Relaxed structures: In0.4375Ga0.5625As/In0.25Al0.75P on GaAs(001)

Each layer is strained to the substrate's lattice, and an alloy is one quasirandom cell.

A superlattice of the two layers (Al17As24Ga14In17P24), relaxed in r2SCAN:
96
Lattice="7.9917 0 0 0 7.9917 0 0 0 34.4909" pbc="T T T"
Ga 4.055 4.006 0.839
In 7.939 4.004 0.821
Ga 4.058 7.978 0.844
In 7.943 7.982 0.816
As 2.098 4.074 2.259
As 2.089 7.914 2.279
As 5.913 0.008 2.432
As 5.896 3.99 2.413
In 2.042 2.01 3.816
Ga 5.939 2.012 3.836
Ga 2.051 5.981 3.763
Ga 5.95 5.983 3.809
As 0.012 5.918 5.138
As 7.888 2.091 5.27
As 3.992 5.994 5.267
As 4.093 1.994 5.401
Ga 4.019 4.033 6.733
Ga 7.952 4.046 6.716
Ga 4.033 7.951 6.74
In 7.961 7.96 6.745
As 1.999 4.003 8.082
As 2.11 0.003 8.182
As 5.974 4.104 8.197
As 5.886 7.892 8.296
In 2.076 2.03 9.772
In 5.937 2.026 9.777
In 2.061 5.971 9.77
Ga 5.934 5.975 9.77
As 7.89 5.99 11.175
As 0.014 1.999 11.3
As 4.102 5.979 11.394
As 4.004 2.007 11.522
Ga 4.032 4.033 12.874
In 7.959 4.037 12.862
In 7.963 7.947 12.857
Ga 4.035 7.95 12.877
As 2.101 4.112 14.326
As 2.093 7.875 14.344
As 5.891 4 14.425
As 5.908 7.987 14.444
In 2.052 2.008 15.831
Ga 5.932 2.01 15.837
Ga 5.943 5.981 15.845
Ga 2.061 5.981 15.868
As 7.98 5.894 17.19
As 7.885 2.097 17.258
As 4.099 1.992 17.426
As 4.022 5.994 17.359
Al 7.937 4.01 18.747
In 7.932 7.974 18.738
Al 4.042 4.006 18.793
Al 4.051 7.977 18.804
P 1.982 3.995 19.981
P 2.08 0 20.07
P 6.001 4.005 20.19
P 5.908 7.986 20.28
In 2.003 2.018 21.559
Al 5.982 2.013 21.572
In 2.004 5.973 21.558
Al 5.982 5.98 21.559
P 4.089 2.007 23.008
P 7.893 1.998 22.991
P 4.104 5.982 22.982
P 7.881 5.992 22.966
Al 4.036 4.009 24.289
Al 7.941 4.01 24.286
Al 4.039 7.975 24.293
Al 7.944 7.976 24.289
P 2 4.092 25.516
P 1.994 7.894 25.54
P 5.98 3.995 25.65
P 5.995 7.99 25.673
In 2.01 2.01 26.968
Al 5.981 2.011 26.973
Al 2.006 5.977 26.957
Al 5.983 5.977 26.971
P 7.98 5.894 28.26
P 4.006 5.992 28.314
P 4.106 1.995 28.403
P 7.88 2.094 28.35
Al 4.034 4.011 29.673
Al 7.939 4.014 29.715
Al 4.04 7.973 29.677
In 7.931 7.968 29.725
P 2.012 3.996 30.909
P 2.114 -0.001 30.999
P 5.958 4.01 31.108
P 5.855 7.981 31.2
In 2.062 2.021 32.484
Al 5.933 2.016 32.483
In 2.066 5.971 32.484
Al 5.938 5.978 32.481
P 7.891 1.999 33.788
P 7.888 5.991 33.774
P 4.103 2.01 34.011
P 4.118 5.981 33.998
